Relaxed structures from a DFT study of the Σ25 (710)[001] symmetric tilt grain boundary in fcc Al

They can include metastable forms and reference structures, such as a clean host or a free molecule. Learned potentials proposed many of the starting structures, and made any amorphous part.

One form of the boundary (Al194), relaxed in r2SCAN:
194
Lattice="7.9893 0 0 0 14.1232 0 0 0 28.0772" pbc="T T T"
Al 2.997 7.016 0.072
Al 6.992 7.02 0.082
Al 1.003 5.038 0.295
Al 4.991 5.042 0.283
Al 2.992 3.067 0.551
Al 6.997 3.067 0.555
Al 1.002 1.087 0.892
Al 4.993 1.08 0.905
Al 2.993 13.223 1.264
Al 6.996 13.222 1.267
Al 0.999 11.266 1.627
Al 4.996 11.257 1.618
Al 2.999 9.315 1.872
Al 6.99 9.314 1.872
Al 1.001 7.363 2.047
Al 4.993 7.341 2.071
Al 3.002 5.344 2.261
Al 6.987 5.341 2.262
Al 1.001 3.344 2.528
Al 4.993 3.347 2.483
Al 2.958 1.325 2.861
Al 7.032 1.324 2.865
Al 4.993 13.437 3.279
Al 1.002 13.47 3.318
Al 2.99 11.516 3.674
Al 6.999 11.52 3.675
Al 4.995 9.631 3.947
Al 0.999 9.628 3.954
Al 1 5.703 4.146
Al 3.004 7.662 4.06
Al 6.983 7.662 4.06
Al 4.993 5.632 4.203
Al 3.017 3.592 4.423
Al 6.971 3.592 4.426
Al 4.994 1.595 4.657
Al 1.005 1.607 4.902
Al 2.98 13.701 5.284
Al 7.012 13.709 5.284
Al 4.995 11.847 5.903
Al 2.988 9.874 6.033
Al 7 9.875 6.035
Al 0.999 11.878 5.996
Al 0.999 3.999 6.148
Al 3.008 5.886 6.121
Al 6.979 5.885 6.12
Al 0.998 7.868 6.093
Al 4.994 7.872 6.088
Al 4.992 3.803 6.277
Al 3.606 1.491 6.952
Al 6.362 1.486 6.961
Al 0.992 1.864 7.643
Al 2.955 3.909 7.994
Al 7.029 3.907 7.993
Al 0.997 5.927 8.091
Al 4.993 5.888 8.072
Al 2.993 7.896 8.1
Al 6.992 7.897 8.1
Al 4.992 9.907 8.122
Al 3.051 11.965 8.12
Al 6.935 11.962 8.129
Al 0.999 9.939 8.151
Al 4.988 13.957 8.794
Al 0.999 13.695 8.894
Al 2.979 1.68 9.535
Al 7.002 1.678 9.537
Al 4.992 3.658 9.785
Al 0.997 3.68 9.851
Al 2.995 5.717 10.02
Al 6.989 5.716 10.021
Al 0.997 7.729 10.132
Al 4.993 7.715 10.118
Al 3.009 9.704 10.215
Al 6.976 9.703 10.215
Al 4.992 11.642 10.409
Al 0.997 11.557 10.526
Al 2.992 13.502 10.893
Al 6.992 13.502 10.895
Al 0.998 1.38 11.393
Al 4.991 1.386 11.365
Al 3.002 3.42 11.731
Al 6.981 3.417 11.728
Al 4.992 5.414 11.938
Al 0.997 5.431 11.957
Al 3.001 7.43 12.125
Al 6.983 7.431 12.129
Al 0.996 9.377 12.328
Al 4.993 9.404 12.293
Al 2.999 11.323 12.564
Al 6.985 11.322 12.562
Al 0.999 13.273 12.946
Al 4.99 13.273 12.926
Al 2.997 1.137 13.319
Al 6.987 1.137 13.319
Al 0.997 3.135 13.656
Al 4.993 3.134 13.658
Al 2.998 5.126 13.915
Al 6.987 5.114 13.908
Al 0.998 7.104 14.121
Al 4.992 7.107 14.11
Al 2.998 9.081 14.322
Al 6.986 9.085 14.333
Al 0.993 11.056 14.593
Al 4.997 11.057 14.59
Al 2.997 13.043 14.944
Al 6.988 13.036 14.93
Al 0.993 0.901 15.306
Al 4.996 0.901 15.303
Al 2.994 2.866 15.656
Al 6.99 2.857 15.666
Al 0.999 4.81 15.911
Al 4.99 4.809 15.91
Al 2.996 6.783 16.11
Al 6.989 6.761 16.086
Al 1.003 8.782 16.301
Al 4.988 8.779 16.299
Al 2.996 10.776 16.522
Al 6.989 10.779 16.567
Al 0.957 12.799 16.904
Al 5.031 12.798 16.9
Al 2.996 0.686 17.318
Al 6.988 0.653 17.357
Al 0.99 2.603 17.713
Al 4.999 2.607 17.712
Al 2.995 4.493 17.985
Al 6.99 4.495 17.992
Al 1.006 6.461 18.098
Al 4.985 6.461 18.098
Al 6.99 8.42 18.185
Al 2.996 8.491 18.242
Al 1.018 10.531 18.464
Al 4.973 10.531 18.462
Al 2.996 12.528 18.696
Al 6.985 12.517 18.941
Al 0.977 0.414 19.323
Al 5.01 0.422 19.323
Al 2.994 2.277 19.942
Al 6.99 2.246 20.034
Al 0.989 4.248 20.074
Al 5.001 4.249 20.072
Al 2.995 6.252 20.127
Al 6.991 6.255 20.131
Al 1.011 8.238 20.159
Al 4.982 8.237 20.16
Al 6.99 10.124 20.186
Al 2.997 10.32 20.315
Al 1.627 12.637 20.999
Al 4.383 12.632 20.991
Al 6.997 12.26 21.681
Al 0.961 10.216 22.031
Al 5.034 10.214 22.033
Al 0.997 6.226 22.139
Al 4.996 6.227 22.139
Al 2.996 8.235 22.111
Al 6.992 8.197 22.129
Al 1.055 2.161 22.168
Al 4.938 2.158 22.158
Al 2.997 4.216 22.161
Al 6.99 4.184 22.189
Al 3.001 0.166 22.832
Al 6.99 0.428 22.932
Al 0.987 12.445 23.575
Al 5.01 12.443 23.574
Al 2.997 10.466 23.824
Al 6.993 10.443 23.89
Al 1 8.407 24.059
Al 4.994 8.407 24.059
Al 2.996 6.408 24.157
Al 6.992 6.394 24.171
Al 1.013 4.42 24.253
Al 4.981 4.419 24.253
Al 2.997 2.481 24.448
Al 6.992 2.566 24.565
Al 0.997 0.621 24.934
Al 4.998 0.621 24.931
Al 2.999 12.737 25.404
Al 6.991 12.744 25.431
Al 1.008 10.706 25.767
Al 4.987 10.704 25.77
Al 2.997 8.709 25.976
Al 6.992 8.692 25.995
Al 1.006 6.692 26.168
Al 4.988 6.693 26.163
Al 2.996 4.719 26.332
Al 6.993 4.746 26.367
Al 1.004 2.801 26.601
Al 4.99 2.8 26.603
Al 2.999 0.85 26.965
Al 6.99 0.85 26.985
Al 1.002 12.986 27.358
Al 4.993 12.986 27.358
Al 2.997 10.99 27.697
Al 6.992 10.989 27.695
Al 1.002 9.009 27.947
Al 4.992 8.998 27.954

One form of the boundary (Al102), relaxed in r2SCAN:
102
Lattice="3.9947 0 0 0 14.1232 0 0 0 29.5001" pbc="T T T"
Al 2.996 1.792 0.224
Al 0.999 13.977 0.464
Al 2.996 12.046 0.73
Al 0.999 10.082 1.021
Al 2.996 8.072 1.321
Al 0.999 6.051 1.644
Al 2.996 4.041 1.944
Al 0.999 2.076 2.235
Al 2.996 0.146 2.501
Al 0.999 12.331 2.741
Al 2.996 10.358 2.996
Al 0.999 8.352 3.257
Al 2.996 6.327 3.57
Al 0.999 4.311 3.9
Al 2.996 2.34 4.282
Al 0.999 0.434 4.563
Al 2.996 12.638 4.765
Al 0.999 10.643 4.952
Al 2.996 8.617 5.185
Al 0.999 6.625 5.48
Al 2.996 4.572 5.836
Al 0.999 2.588 6.372
Al 2.996 0.746 6.726
Al 0.999 12.914 6.814
Al 2.996 10.931 6.881
Al 0.999 8.866 7.072
Al 2.996 6.848 7.453
Al 0.999 4.914 7.611
Al 0.999 0.972 8.858
Al 2.996 3.029 8.859
Al 2.996 9.106 8.858
Al 0.999 11.046 8.858
Al 2.996 13.038 8.858
Al 0.999 4.915 10.104
Al 2.996 6.849 10.263
Al 0.999 8.866 10.644
Al 2.996 10.931 10.834
Al 0.999 12.914 10.901
Al 2.996 0.747 10.989
Al 0.999 2.589 11.344
Al 2.996 4.572 11.88
Al 0.999 6.625 12.235
Al 2.996 8.617 12.531
Al 0.999 10.643 12.763
Al 2.996 12.638 12.95
Al 0.999 0.434 13.153
Al 2.996 2.34 13.434
Al 0.999 4.311 13.815
Al 2.996 6.327 14.145
Al 0.999 8.353 14.458
Al 2.996 10.359 14.719
Al 0.999 12.331 14.974
Al 2.996 0.146 15.214
Al 0.999 2.077 15.48
Al 2.996 4.041 15.771
Al 0.999 6.052 16.071
Al 2.996 8.072 16.395
Al 0.999 10.082 16.694
Al 2.996 12.047 16.985
Al 0.999 13.978 17.251
Al 2.996 1.792 17.491
Al 0.999 3.765 17.746
Al 2.996 5.771 18.007
Al 0.999 7.796 18.321
Al 2.996 9.812 18.65
Al 0.999 11.784 19.032
Al 2.996 13.689 19.313
Al 0.999 1.486 19.515
Al 2.996 3.48 19.702
Al 0.999 5.507 19.935
Al 2.996 7.498 20.23
Al 0.999 9.552 20.586
Al 2.996 11.535 21.122
Al 0.999 13.377 21.476
Al 2.996 1.21 21.564
Al 0.999 3.193 21.631
Al 2.996 5.257 21.822
Al 0.999 7.275 22.203
Al 2.996 9.209 22.361
Al 0.999 1.085 23.608
Al 2.996 3.078 23.608
Al 0.999 5.017 23.608
Al 0.999 11.094 23.609
Al 2.996 13.151 23.608
Al 2.996 9.209 24.854
Al 0.999 7.275 25.013
Al 2.996 5.257 25.394
Al 0.999 3.192 25.584
Al 2.996 1.209 25.651
Al 0.999 13.377 25.739
Al 2.996 11.535 26.094
Al 0.999 9.551 26.63
Al 2.996 7.498 26.985
Al 0.999 5.506 27.281
Al 2.996 3.48 27.513
Al 0.999 1.485 27.701
Al 2.996 13.689 27.903
Al 0.999 11.783 28.184
Al 2.996 9.812 28.565
Al 0.999 7.796 28.895
Al 2.996 5.771 29.208
Al 0.999 3.765 29.469

One form of the boundary (Al94), relaxed in r2SCAN:
94
Lattice="3.9947 0 0 0 14.1232 0 0 0 27.2281" pbc="T T T"
Al 0 10.966 0.053
Al 1.997 9.012 0.349
Al 0 7.074 0.691
Al 1.997 5.137 1.016
Al 0 3.189 1.305
Al 1.997 1.199 1.536
Al 0 13.29 1.744
Al 1.997 11.26 2.008
Al 0 9.264 2.351
Al 1.997 7.303 2.728
Al 0 5.394 3.091
Al 1.997 3.489 3.338
Al 0 1.515 3.491
Al 1.997 13.595 3.657
Al 0 11.561 3.893
Al 1.997 9.505 4.302
Al 0 7.53 4.823
Al 1.997 5.689 5.27
Al 0 3.763 5.423
Al 1.997 1.768 5.489
Al 0 13.896 5.546
Al 1.997 11.818 5.748
Al 0 9.823 6.133
Al 1.997 7.991 7.033
Al 0 1.868 7.492
Al 1.997 3.899 7.494
Al 0 5.98 7.535
Al 0 12.073 7.494
Al 1.997 13.999 7.492
Al 0 9.699 8.748
Al 1.997 11.757 9.203
Al 0 13.876 9.431
Al 1.997 1.75 9.492
Al 0 3.745 9.571
Al 1.997 5.695 9.699
Al 0 7.511 10.199
Al 1.997 9.477 10.656
Al 0 11.515 11.049
Al 1.997 13.553 11.304
Al 0 1.488 11.484
Al 1.997 3.468 11.64
Al 0 5.366 11.912
Al 1.997 7.28 12.245
Al 0 9.236 12.635
Al 1.997 11.226 12.953
Al 0 13.244 13.214
Al 1.997 1.16 13.43
Al 0 3.158 13.667
Al 1.997 5.112 13.963
Al 0 7.049 14.305
Al 1.997 8.986 14.63
Al 0 10.934 14.919
Al 1.997 12.925 15.15
Al 0 0.833 15.358
Al 1.997 2.863 15.622
Al 0 4.86 15.965
Al 1.997 6.82 16.342
Al 0 8.729 16.705
Al 1.997 10.635 16.952
Al 0 12.608 17.105
Al 1.997 0.529 17.271
Al 0 2.562 17.507
Al 1.997 4.618 17.916
Al 0 6.593 18.437
Al 1.997 8.434 18.884
Al 0 10.36 19.037
Al 1.997 12.355 19.103
Al 0 0.227 19.16
Al 1.997 2.305 19.362
Al 0 4.3 19.747
Al 1.997 6.132 20.647
Al 1.997 0.124 21.106
Al 0 2.05 21.108
Al 0 8.143 21.149
Al 1.997 10.224 21.108
Al 0 12.255 21.106
Al 0 4.424 22.362
Al 1.997 2.367 22.817
Al 0 0.247 23.045
Al 1.997 12.373 23.106
Al 0 10.378 23.185
Al 1.997 8.428 23.313
Al 0 6.612 23.813
Al 1.997 4.646 24.27
Al 0 2.608 24.663
Al 1.997 0.57 24.918
Al 0 12.636 25.098
Al 1.997 10.655 25.254
Al 0 8.758 25.526
Al 1.997 6.843 25.859
Al 0 4.887 26.249
Al 1.997 2.898 26.567
Al 0 0.879 26.828
Al 1.997 12.964 27.044

One form of the boundary (Al100), relaxed in r2SCAN:
100
Lattice="3.9947 0 0 0 14.1232 0 0 0 29.1557" pbc="T T T"
Al 2.996 1.378 0.115
Al 0.999 13.529 0.368
Al 2.996 11.571 0.701
Al 0.999 9.614 1.041
Al 2.996 7.656 1.374
Al 0.999 5.683 1.627
Al 2.996 3.678 1.849
Al 0.999 1.675 2.072
Al 2.996 13.805 2.361
Al 0.999 11.829 2.712
Al 2.996 9.872 3.074
Al 0.999 7.925 3.41
Al 2.996 5.962 3.628
Al 0.999 3.962 3.781
Al 2.996 1.944 4.016
Al 0.999 14.096 4.304
Al 2.996 12.147 4.698
Al 0.999 10.16 5.092
Al 2.996 8.179 5.521
Al 0.999 6.215 5.647
Al 2.996 4.146 5.72
Al 0.999 2.167 5.92
Al 2.996 0.411 6.382
Al 0.999 12.629 6.603
Al 2.996 10.503 7.027
Al 0.999 4.144 7.572
Al 2.996 6.185 7.626
Al 0.999 8.4 7.689
Al 0.999 1.338 8.63
Al 0.999 11.206 8.748
Al 2.996 13.246 8.694
Al 2.996 3.441 9.293
Al 0.999 5.567 9.716
Al 2.996 7.472 9.938
Al 0.999 9.228 10.399
Al 2.996 11.207 10.599
Al 0.999 13.276 10.673
Al 2.996 1.118 10.799
Al 0.999 3.098 11.228
Al 2.996 5.086 11.621
Al 0.999 7.034 12.016
Al 2.996 9.005 12.303
Al 0.999 11.023 12.539
Al 2.996 13.024 12.692
Al 0.999 0.864 12.91
Al 2.996 2.811 13.246
Al 0.999 4.767 13.608
Al 2.996 6.743 13.959
Al 0.999 8.737 14.248
Al 2.996 10.739 14.47
Al 0.999 12.745 14.693
Al 2.996 0.594 14.946
Al 0.999 2.552 15.279
Al 2.996 4.51 15.619
Al 0.999 6.467 15.952
Al 2.996 8.44 16.204
Al 0.999 10.446 16.427
Al 2.996 12.448 16.65
Al 0.999 0.319 16.939
Al 2.996 2.294 17.29
Al 0.999 4.251 17.652
Al 2.996 6.198 17.987
Al 0.999 8.161 18.206
Al 2.996 10.162 18.359
Al 0.999 12.18 18.594
Al 2.996 0.027 18.882
Al 0.999 1.976 19.276
Al 2.996 3.963 19.67
Al 0.999 5.944 20.099
Al 2.996 7.908 20.224
Al 0.999 9.978 20.298
Al 2.996 11.957 20.498
Al 0.999 13.712 20.96
Al 2.996 1.494 21.181
Al 0.999 3.621 21.604
Al 2.996 9.979 22.149
Al 0.999 7.939 22.204
Al 2.996 5.724 22.267
Al 2.996 12.785 23.208
Al 0.999 0.877 23.272
Al 2.996 2.918 23.326
Al 0.999 10.682 23.871
Al 2.996 8.556 24.294
Al 0.999 6.651 24.516
Al 2.996 4.895 24.977
Al 0.999 2.916 25.177
Al 2.996 0.847 25.251
Al 0.999 13.005 25.377
Al 2.996 11.025 25.806
Al 0.999 9.038 26.199
Al 2.996 7.089 26.594
Al 0.999 5.118 26.881
Al 2.996 3.1 27.117
Al 0.999 1.099 27.269
Al 2.996 13.26 27.488
Al 0.999 11.313 27.824
Al 2.996 9.356 28.185
Al 0.999 7.38 28.537
Al 2.996 5.386 28.826
Al 0.999 3.384 29.048

The cleaved cell (Al102), relaxed in r2SCAN with forces of up to 0.12 eV/Å left:
102
Lattice="3.9947 0 0 0 14.1232 0 0 0 42.5001" pbc="T T F"
Al 2.997 9.318 6.894
Al 1 11.201 7.068
Al 2.997 13.189 7.347
Al 1 1.029 7.627
Al 2.997 2.997 7.888
Al 1 4.969 8.152
Al 2.997 6.972 8.363
Al 1 8.954 8.794
Al 2.997 10.951 9.106
Al 1 12.901 9.352
Al 2.997 0.743 9.628
Al 1 2.711 9.89
Al 2.997 4.688 10.15
Al 1 6.66 10.404
Al 2.997 8.628 10.75
Al 1 10.617 11.07
Al 2.997 12.604 11.354
Al 1 0.448 11.623
Al 2.997 2.421 11.886
Al 1 4.392 12.163
Al 2.997 6.363 12.434
Al 1 8.344 12.74
Al 2.997 10.338 13.041
Al 1 12.32 13.341
Al 2.997 0.167 13.617
Al 1 2.134 13.875
Al 2.997 4.103 14.138
Al 1 6.085 14.398
Al 2.997 8.082 14.701
Al 1 10.076 15.006
Al 2.997 12.046 15.32
Al 1 13.996 15.605
Al 2.997 1.837 15.865
Al 1 3.809 16.118
Al 2.997 5.81 16.376
Al 1 7.811 16.669
Al 2.997 9.808 16.983
Al 1 11.789 17.361
Al 2.997 13.709 17.639
Al 1 1.507 17.862
Al 2.997 3.51 18.069
Al 1 5.536 18.314
Al 2.997 7.529 18.605
Al 1 9.561 18.925
Al 2.997 11.555 19.425
Al 1 13.386 19.819
Al 2.997 1.211 19.914
Al 1 3.198 19.996
Al 2.997 5.289 20.209
Al 1 7.325 20.609
Al 2.997 9.275 20.72
Al 2.997 13.118 21.948
Al 1 1.051 21.966
Al 2.997 3.058 21.966
Al 1 5.014 21.969
Al 1 11.052 22.143
Al 2.997 9.14 23.215
Al 1 7.232 23.412
Al 2.997 5.226 23.756
Al 1 3.163 23.943
Al 2.997 1.171 24.009
Al 1 13.342 24.113
Al 2.997 11.486 24.463
Al 1 9.516 24.997
Al 2.997 7.46 25.365
Al 1 5.461 25.646
Al 2.997 3.444 25.868
Al 1 1.448 26.055
Al 2.997 13.648 26.253
Al 1 11.74 26.552
Al 2.997 9.766 26.937
Al 1 7.754 27.283
Al 2.997 5.733 27.588
Al 1 3.737 27.839
Al 2.997 1.757 28.087
Al 1 13.936 28.328
Al 2.997 11.993 28.596
Al 1 10.031 28.897
Al 2.997 8.03 29.208
Al 1 6.021 29.516
Al 2.997 4.018 29.796
Al 1 2.04 30.069
Al 2.997 0.085 30.328
Al 1 12.254 30.603
Al 2.997 10.285 30.885
Al 1 8.305 31.174
Al 2.997 6.312 31.47
Al 1 4.321 31.78
Al 2.997 2.344 32.108
Al 1 0.376 32.358
Al 2.997 12.529 32.618
Al 1 10.563 32.89
Al 2.997 8.598 33.161
Al 1 6.648 33.416
Al 2.997 4.646 33.722
Al 1 2.658 34.151
Al 2.997 0.66 34.355
Al 1 12.81 34.626
Al 2.997 10.838 34.906
Al 1 8.883 35.184
Al 2.997 6.892 35.44
Al 1 5.003 35.606
